Relaxed surfaces of Ti3Pt7Au4 (Cmmm)

Miller indices refer to the conventional cell with roughly a = 4.0 Å, b = 27.7 Å, c = 4.0 Å. A slab's termination, or an adsorbate's site, needn't be the most stable one. Unless it was free, the lattice is the bulk crystal's, which may come from another functional.

A (010) slab (4 Au, 7 Pt and 3 Ti atoms), relaxed in RPBE:
14
Lattice="3.9924 0 0 0 3.9947 0 0 0 26.7822" pbc="T T F"
Au 1.996 0 7.333
Au 0 1.997 7.341
Ti 0 0 9.394
Pt 1.996 1.997 9.496
Pt 1.996 0 11.413
Pt 0 1.997 11.413
Ti 0 0 13.391
Pt 1.996 1.997 13.391
Pt 1.996 0 15.369
Pt 0 1.997 15.369
Pt 1.996 1.997 17.286
Ti 0 0 17.388
Au 1.996 0 19.449
Au 0 1.997 19.442

A (010) slab with H added as an adsorbate (16 Au, 1 H, 28 Pt and 12 Ti atoms), relaxed in RPBE with the first 32 atoms held:
57
Lattice="0 7.9893 0 -7.9848 -3.9947 0 0 0 26.7822" pbc="T T F"
Au -3.992 -1.997 6.091
Au -5.989 0 6.083
Au -1.996 0 6.083
Au -3.992 1.997 6.091
Au 0 1.997 6.091
Au -5.989 3.995 6.083
Au -1.996 3.995 6.083
Au 0 5.992 6.091
Ti -3.992 0 8.144
Ti 0 0 8.144
Ti -3.992 3.995 8.144
Ti 0 3.995 8.144
Pt -5.989 -1.997 8.246
Pt -5.989 1.997 8.246
Pt -1.996 1.997 8.246
Pt -1.996 5.992 8.246
Pt -3.992 -1.997 10.163
Pt -5.989 0 10.163
Pt -1.996 0 10.163
Pt -3.992 1.997 10.163
Pt 0 1.997 10.163
Pt -5.989 3.995 10.163
Pt -1.996 3.995 10.163
Pt 0 5.992 10.163
Pt -5.989 -1.997 12.141
Ti -3.992 0 12.141
Ti 0 0 12.141
Pt -5.989 1.997 12.141
Pt -1.996 1.997 12.141
Ti -3.992 3.995 12.141
Ti 0 3.995 12.141
Pt -1.996 5.992 12.141
Pt -5.987 -0.005 14.122
Pt -2 -0.002 14.107
Pt -3.994 2.002 14.114
Pt 0.001 2 14.107
Pt -5.992 3.997 14.121
Pt -1.995 4.006 14.132
Pt -3.998 5.987 14.139
Pt 0 5.995 14.117
Pt -5.981 1.991 16.034
Pt -1.984 1.979 16.021
Pt -6.027 -2.007 16.059
Ti -7.979 -0.014 16.139
Ti -3.978 0.007 16.136
Ti -7.977 3.986 16.122
Ti -3.977 3.965 16.13
Pt -1.983 6.029 16.056
Au -7.932 -2.035 18.248
Au -5.967 -0.018 18.194
Au -7.955 1.943 18.17
Au -3.963 1.953 18.191
Au -5.929 3.96 18.168
Au -1.982 3.97 18.172
Au -3.978 5.987 18.168
Au -1.952 -0.057 18.251
H -0.909 0.907 19.355

A (010) slab with H added as an adsorbate (16 Au, 1 H, 28 Pt and 12 Ti atoms), relaxed in RPBE with the first 32 atoms held:
57
Lattice="0 7.9893 0 -7.9848 -3.9947 0 0 0 26.7822" pbc="T T F"
Au -3.992 -1.997 6.091
Au -5.989 0 6.083
Au -1.996 0 6.083
Au -3.992 1.997 6.091
Au 0 1.997 6.091
Au -5.989 3.995 6.083
Au -1.996 3.995 6.083
Au 0 5.992 6.091
Ti -3.992 0 8.144
Ti 0 0 8.144
Ti -3.992 3.995 8.144
Ti 0 3.995 8.144
Pt -5.989 -1.997 8.246
Pt -5.989 1.997 8.246
Pt -1.996 1.997 8.246
Pt -1.996 5.992 8.246
Pt -3.992 -1.997 10.163
Pt -5.989 0 10.163
Pt -1.996 0 10.163
Pt -3.992 1.997 10.163
Pt 0 1.997 10.163
Pt -5.989 3.995 10.163
Pt -1.996 3.995 10.163
Pt 0 5.992 10.163
Pt -5.989 -1.997 12.141
Ti -3.992 0 12.141
Ti 0 0 12.141
Pt -5.989 1.997 12.141
Pt -1.996 1.997 12.141
Ti -3.992 3.995 12.141
Ti 0 3.995 12.141
Pt -1.996 5.992 12.141
Pt -3.992 -1.991 14.117
Pt -5.989 0 14.121
Pt -1.996 0 14.121
Pt -3.992 1.991 14.117
Pt 0 1.997 14.119
Pt -5.984 3.995 14.117
Pt -2.001 3.995 14.117
Pt 0 5.992 14.119
Pt -5.985 -1.998 16.036
Pt -5.985 1.998 16.036
Pt -2 1.998 16.036
Pt -2 5.991 16.036
Ti -3.992 0 16.113
Ti -7.981 3.995 16.139
Ti -0.003 3.995 16.139
Ti -3.992 3.995 16.152
Au -6.019 0 18.186
Au -1.966 0 18.186
Au -3.992 2.018 18.193
Au 0 1.997 18.189
Au -5.988 3.995 18.202
Au -1.997 3.995 18.202
Au -3.992 5.972 18.193
Au 0 5.992 18.189
H -3.992 0 18.708

A (010) slab with H added as an adsorbate (16 Au, 1 H, 28 Pt and 12 Ti atoms), relaxed in RPBE with the first 32 atoms held:
57
Lattice="0 7.9893 0 -7.9848 -3.9947 0 0 0 26.7822" pbc="T T F"
Au -3.992 -1.997 6.091
Au -5.989 0 6.083
Au -1.996 0 6.083
Au -3.992 1.997 6.091
Au 0 1.997 6.091
Au -5.989 3.995 6.083
Au -1.996 3.995 6.083
Au 0 5.992 6.091
Ti -3.992 0 8.144
Ti 0 0 8.144
Ti -3.992 3.995 8.144
Ti 0 3.995 8.144
Pt -5.989 -1.997 8.246
Pt -5.989 1.997 8.246
Pt -1.996 1.997 8.246
Pt -1.996 5.992 8.246
Pt -3.992 -1.997 10.163
Pt -5.989 0 10.163
Pt -1.996 0 10.163
Pt -3.992 1.997 10.163
Pt 0 1.997 10.163
Pt -5.989 3.995 10.163
Pt -1.996 3.995 10.163
Pt 0 5.992 10.163
Pt -5.989 -1.997 12.141
Ti -3.992 0 12.141
Ti 0 0 12.141
Pt -5.989 1.997 12.141
Pt -1.996 1.997 12.141
Ti -3.992 3.995 12.141
Ti 0 3.995 12.141
Pt -1.996 5.992 12.141
Pt -5.989 0 14.085
Pt -2.003 0.001 14.119
Pt -3.992 2.005 14.123
Pt -0.001 1.989 14.117
Pt -1.989 3.996 14.119
Pt -3.992 5.983 14.117
Pt 0 5.999 14.123
Pt -5.989 3.988 14.16
Pt -5.989 -1.936 16.041
Pt -1.992 2.001 16.042
Pt -2.001 5.996 16.042
Ti -3.993 0.002 16.13
Ti -0.002 0.01 16.134
Pt -5.989 1.915 16.059
Ti -3.991 4.005 16.134
Ti 0 3.997 16.13
Au -7.98 -2.007 18.174
Au -2.005 0.01 18.183
Au -3.983 2.03 18.174
Au -5.989 3.997 18.156
Au -1.989 4.005 18.183
Au -3.998 5.984 18.174
Au -0.011 6.025 18.174
Au -5.991 0.036 18.277
H -6.001 -0.186 19.874

A (010) slab with CO added as an adsorbate (16 Au, 1 C, 1 O, 28 Pt and 12 Ti atoms), relaxed in RPBE with the first 32 atoms held:
58
Lattice="0 7.9893 0 -7.9848 -3.9947 0 0 0 26.7822" pbc="T T F"
Au -3.992 -1.997 6.091
Au -5.989 0 6.083
Au -1.996 0 6.083
Au -3.992 1.997 6.091
Au 0 1.997 6.091
Au -5.989 3.995 6.083
Au -1.996 3.995 6.083
Au 0 5.992 6.091
Ti -3.992 0 8.144
Ti 0 0 8.144
Ti -3.992 3.995 8.144
Ti 0 3.995 8.144
Pt -5.989 -1.997 8.246
Pt -5.989 1.997 8.246
Pt -1.996 1.997 8.246
Pt -1.996 5.992 8.246
Pt -3.992 -1.997 10.163
Pt -5.989 0 10.163
Pt -1.996 0 10.163
Pt -3.992 1.997 10.163
Pt 0 1.997 10.163
Pt -5.989 3.995 10.163
Pt -1.996 3.995 10.163
Pt 0 5.992 10.163
Pt -5.989 -1.997 12.141
Ti -3.992 0 12.141
Ti 0 0 12.141
Pt -5.989 1.997 12.141
Pt -1.996 1.997 12.141
Ti -3.992 3.995 12.141
Ti 0 3.995 12.141
Pt -1.996 5.992 12.141
Pt -5.985 0 14.11
Pt -1.996 0 14.099
Pt -3.985 2.004 14.123
Pt -0.008 2.003 14.123
Pt -5.992 3.995 14.11
Pt -3.985 5.985 14.122
Pt -0.008 5.986 14.123
Pt -1.996 3.994 14.181
Pt -5.988 -1.997 16.023
Pt -5.988 1.998 16.023
Ti -7.961 0.001 16.131
Ti -4.01 0 16.108
Pt -1.997 1.926 16.083
Ti -7.971 3.995 16.117
Ti -4.016 3.995 16.131
Pt -1.997 6.063 16.082
Au -7.958 -1.961 18.165
Au -5.976 0.001 18.19
Au -7.959 1.962 18.164
Au -4.017 2.036 18.161
Au -6.003 3.995 18.196
Au -1.995 3.995 18.157
Au -4.016 5.955 18.16
Au -1.986 0.002 18.297
C -2.053 -0.004 20.304
O -2.065 -0.005 21.454

A (010) slab with CO added as an adsorbate (16 Au, 1 C, 1 O, 28 Pt and 12 Ti atoms), relaxed in RPBE with the first 32 atoms held:
58
Lattice="0 7.9893 0 -7.9848 -3.9947 0 0 0 26.7822" pbc="T T F"
Au -3.992 -1.997 6.091
Au -5.989 0 6.083
Au -1.996 0 6.083
Au -3.992 1.997 6.091
Au 0 1.997 6.091
Au -5.989 3.995 6.083
Au -1.996 3.995 6.083
Au 0 5.992 6.091
Ti -3.992 0 8.144
Ti 0 0 8.144
Ti -3.992 3.995 8.144
Ti 0 3.995 8.144
Pt -5.989 -1.997 8.246
Pt -5.989 1.997 8.246
Pt -1.996 1.997 8.246
Pt -1.996 5.992 8.246
Pt -3.992 -1.997 10.163
Pt -5.989 0 10.163
Pt -1.996 0 10.163
Pt -3.992 1.997 10.163
Pt 0 1.997 10.163
Pt -5.989 3.995 10.163
Pt -1.996 3.995 10.163
Pt 0 5.992 10.163
Pt -5.989 -1.997 12.141
Ti -3.992 0 12.141
Ti 0 0 12.141
Pt -5.989 1.997 12.141
Pt -1.996 1.997 12.141
Ti -3.992 3.995 12.141
Ti 0 3.995 12.141
Pt -1.996 5.992 12.141
Pt -7.984 -1.987 14.106
Pt -3.993 -1.993 14.119
Pt -1.992 0.003 14.12
Pt -7.983 1.994 14.119
Pt -5.983 3.993 14.102
Pt -2.002 3.988 14.127
Pt -5.987 0.016 14.15
Pt -3.984 1.993 14.153
Pt -6.008 -2.029 16.032
Pt -2 5.986 16.034
Ti -4.003 -0.024 16.125
Pt -1.937 1.986 16.071
Pt -6.003 2.064 16.074
Ti -4.006 4.003 16.147
Ti -0.013 3.975 16.145
Ti -0.017 7.971 16.061
Au -0.026 5.938 18.149
Au -5.986 -0.006 18.156
Au -2.049 -0.025 18.151
Au -3.991 1.987 18.184
Au -2.025 3.987 18.216
Au -4.007 5.97 18.178
Au -0.033 2.005 18.262
Au -5.988 3.957 18.271
C -6.96 -2.979 19.906
O -6.884 -2.888 21.064
